Tetragonal NaSrP from first principles

This crystal was derived from NaMgP (P4/nmm; itself a constructed crystal) by replacing Mg by Sr.

How was it computed?
We optimised the atoms and lattice with plane-wave r2SCAN in VASP, keeping the symmetry. We then ran the hybrid HSE06 (Quantum ESPRESSO) on the result. For comparison we relaxed it with PBEsol (VASP) and the machine-learned potential PET-OMat-S.

Computing times, on virtual CPUs of a shared Intel Xeon server
Method | k-points | One run
r2SCAN (VASP) | 6×6×4 | not given
PBEsol (VASP) | 6×6×4 | not given
HSE06 (Quantum ESPRESSO) | 3×3×2 | 3.2 min on 6 CPUs
PET-OMat-S | n/a | under 1 s on 1 CPU
One run is the wall time to compute the 6-atom cell from scratch, at fixed geometry with those k-points, plus any analysis of its bands, orbitals and charges, which differs between methods.

The cell's proportions changed by 67% as it relaxed. A machine-learned potential finds that this structure, once disturbed, distorts and gains at least 119 meV per atom. The formation energy's elemental references include orthorhombic P.

What does the calculation predict?
Property | r2SCAN | HSE06 | PBEsol | PET-OMat-S
Band gap (eV) | 0.70 | 0.87 | 0.30 | n/a
Formation energy (eV/atom) | −0.783 | n/a | −0.623 | −0.642
Volume per atom (Å³) | 32.80 | n/a | 32.09 | 33.26
Bulk modulus (GPa) | n/a | n/a | 26 | 23
Harmonic-mean electron mass (m_e) | 0.166 | n/a | 0.086 | n/a
Harmonic-mean hole mass (m_e) | 0.34 | n/a | 0.17 | n/a

In r2SCAN the gap is direct; the valence edge is mainly P p.

What is known of its stability?
At 0 K, PBEsol finds no imaginary vibration at the zone centre, though PET-OMat-S finds it unstable, with imaginary vibration in a supercell of 48 atoms (down to 49i cm⁻¹).

Where are the atoms?
The crystal is tetragonal (P4/nmm). Its primitive cell in extended XYZ format, in Å:
6
Lattice="5.8964 0 0 0 5.8964 0 0 0 5.6613" pbc="T T T"
Na 2.948 0 2.2
Na 0 2.948 3.462
Sr 0 0 0
Sr 2.948 2.948 0
P 2.948 0 4.892
P 0 2.948 0.769

Sr has 4 P at 3.05 Å.